Crystal record: VMo11 (Immm)

The starting structure is a guess, made by putting other elements into another crystal's structure, and relaxing or resizing it with learned potentials.

How was it computed?
The geometry is from r2SCAN (our DFT code, 500 eV cutoff) under symmetry constraints. Single-point runs followed with the hybrid HSE06 (our DFT code). Values from PBEsol (our DFT code) and the machine-learned potential PET-MAD-S 1.6 follow a separate relaxation.

Computing times, on virtual CPUs of a shared AMD EPYC server
Method | k-points | One run
r2SCAN (our DFT code) | 7×7×7 | 96 s on 1 CPU
r2SCAN (VASP) | 7×7×7 | not given
PBEsol (our DFT code) | 7×7×7 | 62 s on 1 CPU
r2SCAN+D3(BJ) (our DFT code) | 7×7×7 | 76 s on 1 CPU
HSE06 (our DFT code) | 7×7×7 | 83 s on 12 CPUs
HSEsol (our DFT code) | 7×7×7 | 1.8 min on 12 CPUs
PET-MAD-S 1.6 | n/a | under 1 s on 1 CPU
One run is the wall time to compute the 12-atom cell from scratch, at fixed geometry with those k-points, plus any analysis of its bands, orbitals and charges, which differs between methods.

HSE06 tends to make a metal's bands too wide and its moments too large, so a GGA is often nearer to measurement. The density of states is a broadened average over interpolated bands, and can be 20% or more from the value at the Fermi level itself.

Where are the atoms?
Orthorhombic, Immm (No. 71), with a = 4.437 Å, b = 6.271 Å, c = 13.313 Å
V 2a (0, 0, 0)
Mo 2d (0, 1/2, 0), 4h (1/2, 0.248, 0), 4i (0, 0, 0.3334), 4j (1/2, 0, 0.1655), 8l (0, 0.249, 0.1658)

What does the calculation predict?
Property | Method and value
Formation energy (eV/atom) | r2SCAN gives −0.042, PBEsol gives −0.041, PET-MAD-S 1.6 gives −0.043
Volume per atom (Å³) | r2SCAN gives 15.43, PBEsol gives 15.12, PET-MAD-S 1.6 gives 15.54
Bulk modulus (GPa) | PBEsol gives 275, PET-MAD-S 1.6 gives 174
Density of states within 0.4 eV of E_F (states/eV per atom) | r2SCAN gives 0.56, HSE06 gives 0.43, PBEsol gives 0.60
Shear modulus (GPa) | PBEsol gives 122, PET-MAD-S 1.6 gives 101
Debye temperature from elasticity (K) | PBEsol gives 466, PET-MAD-S 1.6 gives 425
Highest phonon at Γ (cm⁻¹) | PBEsol gives 270, PET-MAD-S 1.6 gives 229

It has no band gap in r2SCAN, and the states at the Fermi level are mainly Mo d. It has none in HSE06 or HSEsol either.

What is known of its stability?
At 0 K, PBEsol finds no imaginary vibration at the zone centre.